Relaxed structures from a DFT study of gaseous AlH2Ph; name: dihydrido(phenyl)aluminium

They can include metastable forms and fragments. An ion may have rearranged or come apart. Learned potentials proposed many of the starting structures.

The neutral form of AlH2Ph (1 Al, 6 C and 7 H atoms, singlet), relaxed in ωB97X-D3(BJ):
14
pbc="F F F"
Al -1.746 -0.427 -2.03
H -1.189 -0.778 -3.474
H -3.306 -0.32 -1.751
C 0.893 -0.206 -0.783
C 1.796 0.014 0.258
C 1.321 0.323 1.535
C -0.053 0.412 1.767
C -0.949 0.191 0.719
C -0.499 -0.121 -0.579
H 1.282 -0.448 -1.779
H 2.873 -0.055 0.077
H 2.026 0.496 2.354
H -0.425 0.654 2.767
H -2.025 0.264 0.918

The cation of AlH2Ph (1 Al, 6 C and 7 H atoms, charge +1, doublet), relaxed in ωB97X-D3(BJ):
14
pbc="F F F"
Al -2.33 -0.487 -1.33
H -2.082 -0.966 -2.799
H -3.577 -0.415 -0.387
C 0.611 0.078 -1.124
C 1.746 -0.143 -0.369
C 1.677 -0.007 1.038
C 0.469 0.324 1.698
C -0.669 0.547 0.947
C -0.632 0.241 -0.445
H 0.648 0.027 -2.217
H 2.697 -0.388 -0.851
H 2.596 -0.099 1.627
H 0.45 0.435 2.785
H -1.604 0.853 1.428

The anion of AlH2Ph (1 Al, 6 C and 7 H atoms, charge -1, doublet), relaxed in ωB97X-D3(BJ):
14
pbc="F F F"
Al -0.434 1.649 -2.241
H 0.961 1.818 -3.071
H -1.663 1.05 -3.132
C 1.115 0.441 0.036
C 1.324 -0.321 1.19
C 0.271 -1.056 1.747
C -0.982 -1.017 1.127
C -1.172 -0.249 -0.027
C -0.136 0.509 -0.614
H 1.959 1.006 -0.38
H 2.314 -0.345 1.66
H 0.427 -1.655 2.652
H -1.817 -1.591 1.547
H -2.165 -0.239 -0.493
